Relaxed structures: Sc4InS2

One point defect at a time was put into Sc4InS2: S vacancy; Sc vacancy (10-fold site); In vacancy. The perfect cell has 28 atoms. Its lattice was held, and the atoms relaxed.

Sc4InS2 (Cmcm), relaxed in r2SCAN:
{"group": "Cmcm", "cell": {"a": 3.685, "b": 12.365, "c": 12.649}, "sites": [["In", "4c", 0, 0.1043, 0.25], ["S", "8f", 0, 0.3659, 0.0565], ["Sc", "4a", 0, 0, 0], ["Sc", "4c", 0, 0.4188, 0.25], ["Sc", "8f", 0, 0.2635, 0.6162]]}

Sc4InS2 (started in Cmcm), relaxed in PBEsol (doubtful: it relaxed to a cell whose proportions differ from the given one's by over 8%):
{"group": "P2_1/m", "cell": {"a": 3.645, "b": 12.534, "c": 6.369, "beta": 106.63}, "sites": [["In", "2e", 0.1058, 0.75, 0.2115], ["S", "4f", 0.3664, 0.5573, 0.7328], ["Sc", "2a", 0, 0, 0], ["Sc", "2e", 0.4194, 0.75, 0.839], ["Sc", "4f", 0.2635, 0.1143, 0.5268]]}

A neutral S vacancy in Sc4InS2 (Cmcm), 28-atom cell, relaxed in r2SCAN:
27
Lattice="1.8427 6.1824 0 -7.3706 0 0 -3.6853 0 12.6487" pbc="T T T"
Sc -5.536 6.148 0.015
Sc -1.84 6.18 0.035
S -0.013 4.519 0.715
Sc -5.508 2.954 1.448
Sc -1.859 2.926 1.465
Sc -3.68 5.116 3.049
In -7.338 1.277 3.132
In -3.715 1.281 3.144
Sc -0.002 5.188 3.14
Sc -5.529 2.939 4.838
Sc -1.839 2.92 4.826
S -7.373 4.528 5.602
S -3.68 4.535 5.564
Sc -7.366 0.002 6.327
Sc -3.687 0.006 6.318
S -5.525 1.67 7.036
S -1.843 1.669 7.033
Sc -7.369 3.263 7.797
Sc -3.685 3.285 7.783
Sc -9.211 1.033 9.502
Sc -5.53 1.01 9.495
In -5.547 4.885 9.507
In -1.823 4.887 9.506
Sc -3.682 3.249 11.205
Sc -7.377 3.306 11.32
S -5.525 1.631 11.946
S -9.221 1.613 11.962

A neutral S vacancy in Sc4InS2 (Cmcm), 28-atom cell, relaxed in PBEsol (doubtful: it relaxed to a cell whose proportions differ from the given one's by over 8%):
27
Lattice="1.8223 6.1027 0 -7.2893 0 0 -3.6446 0 12.5337" pbc="T T T"
Sc -3.639 0 0.025
Sc 1.807 6.08 0.01
S -0.012 4.467 0.722
Sc -5.447 2.917 1.423
Sc -1.832 2.879 1.444
Sc -3.63 5.044 3.013
In -7.246 1.262 3.103
In -3.683 1.277 3.118
Sc -0.008 5.133 3.115
Sc -5.471 2.903 4.817
Sc -1.815 2.877 4.801
S -7.293 4.476 5.541
S -3.637 4.482 5.496
Sc -7.284 0.003 6.267
Sc -3.646 0.007 6.262
S -5.464 1.643 6.983
S -1.823 1.641 6.98
Sc -7.289 3.22 7.698
Sc -3.643 3.244 7.682
Sc -9.106 1.017 9.419
Sc -5.474 0.993 9.411
In -5.487 4.803 9.419
In -1.803 4.807 9.42
Sc -3.642 3.208 11.125
Sc -7.296 3.275 11.248
S -9.117 1.593 11.848
S -5.469 1.612 11.831

A neutral Sc vacancy (10-fold site) in Sc4InS2 (Cmcm), 28-atom cell, relaxed in r2SCAN:
27
Lattice="1.8427 6.1824 0 -7.3706 0 0 -3.6853 0 12.6487" pbc="T T T"
Sc -5.514 6.16 0.011
S -3.654 4.528 0.761
S -0.028 4.523 0.763
Sc -1.872 2.847 1.517
Sc -5.493 3.001 1.471
In -7.148 1.163 3.162
In -3.912 1.174 3.162
Sc -0.04 5.33 3.162
Sc -1.872 2.847 4.807
Sc -5.493 3.001 4.853
S -7.398 4.523 5.562
S -3.654 4.528 5.563
Sc -5.514 6.16 6.313
Sc -1.854 6.166 6.336
S -5.531 1.676 7.017
S -1.837 1.656 7.024
Sc -7.373 3.273 7.768
Sc -3.681 3.27 7.787
Sc -9.211 1.027 9.494
Sc -5.525 1.027 9.479
In -5.525 4.905 9.482
In -1.84 4.905 9.491
Sc -7.367 3.27 11.186
Sc -3.688 3.273 11.205
S -5.522 1.656 11.949
S -9.216 1.676 11.956
Sc -5.539 6.166 12.637

A neutral Sc vacancy (10-fold site) in Sc4InS2 (Cmcm), 28-atom cell, relaxed in PBEsol (doubtful: it relaxed to a cell whose proportions differ from the given one's by over 8%):
27
Lattice="1.8223 6.1027 0 -7.2893 0 0 -3.6446 0 12.5337" pbc="T T T"
Sc -5.45 6.081 0.004
S -3.611 4.487 0.803
S -0.031 4.471 0.768
Sc -5.436 2.965 1.438
Sc -1.85 2.801 1.492
In -7.046 1.142 3.133
In -3.901 1.139 3.133
Sc -0.033 5.278 3.133
Sc -1.85 2.801 4.775
Sc -5.436 2.965 4.828
S -7.32 4.471 5.499
S -3.611 4.487 5.464
Sc -5.45 6.081 6.263
Sc -1.835 6.087 6.288
S -1.817 1.63 6.968
S -5.469 1.653 6.962
Sc -7.293 3.231 7.671
Sc -3.638 3.236 7.677
Sc -9.109 1.016 9.409
Sc -5.464 1.016 9.392
In -5.463 4.825 9.395
In -1.819 4.825 9.406
Sc -7.282 3.236 11.124
Sc -3.649 3.23 11.13
S -5.461 1.63 11.832
S -9.113 1.653 11.839
Sc -5.48 6.088 12.512

A neutral In vacancy in Sc4InS2 (Cmcm), 28-atom cell, relaxed in r2SCAN:
27
Lattice="1.8427 6.1824 0 -7.3706 0 0 -3.6853 0 12.6487" pbc="T T T"
S -3.685 4.547 0.772
S 0.001 4.488 0.785
Sc -5.465 2.879 1.537
Sc -1.912 2.888 1.547
In -7.379 1.298 3.162
Sc -0.187 5.39 3.162
Sc -3.476 5.465 3.162
Sc -5.465 2.879 4.788
Sc -1.912 2.888 4.777
S -7.37 4.488 5.539
S -3.685 4.547 5.552
Sc -5.539 6.159 6.328
Sc -1.83 6.082 6.532
S -5.528 1.648 7.002
S -1.844 1.646 7.01
Sc -7.373 3.245 7.738
Sc -3.685 3.254 7.74
Sc -9.213 1.029 9.489
Sc -5.528 1.029 9.484
In -5.528 4.864 9.469
In -1.843 4.864 9.504
Sc -3.688 3.245 11.235
Sc -7.371 3.254 11.233
S -9.213 1.648 11.971
S -5.529 1.646 11.963
Sc -5.516 6.082 12.441
Sc -1.854 6.159 12.645

A neutral In vacancy in Sc4InS2 (Cmcm), 28-atom cell, relaxed in PBEsol (doubtful: it relaxed to a cell whose proportions differ from the given one's by over 8%):
27
Lattice="1.8223 6.1027 0 -7.2893 0 0 -3.6446 0 12.5337" pbc="T T T"
Sc 1.81 6.079 0
S -0.002 4.432 0.797
S -3.643 4.495 0.793
Sc -5.409 2.839 1.505
Sc -1.887 2.844 1.519
In -7.296 1.286 3.133
Sc -0.197 5.343 3.133
Sc -3.416 5.427 3.133
Sc -1.887 2.844 4.748
Sc -5.409 2.839 4.762
S -7.291 4.432 5.47
S -3.643 4.495 5.474
Sc -5.479 6.079 6.267
Sc -1.81 6.001 6.468
S -5.465 1.62 6.946
S -1.826 1.62 6.953
Sc -7.292 3.204 7.639
Sc -3.645 3.219 7.638
Sc -9.112 1.013 9.404
Sc -5.467 1.012 9.397
In -5.467 4.783 9.38
In -1.823 4.783 9.42
Sc -7.29 3.219 11.162
Sc -3.647 3.204 11.161
S -5.47 1.62 11.847
S -9.11 1.62 11.854
Sc -5.455 6.001 12.332
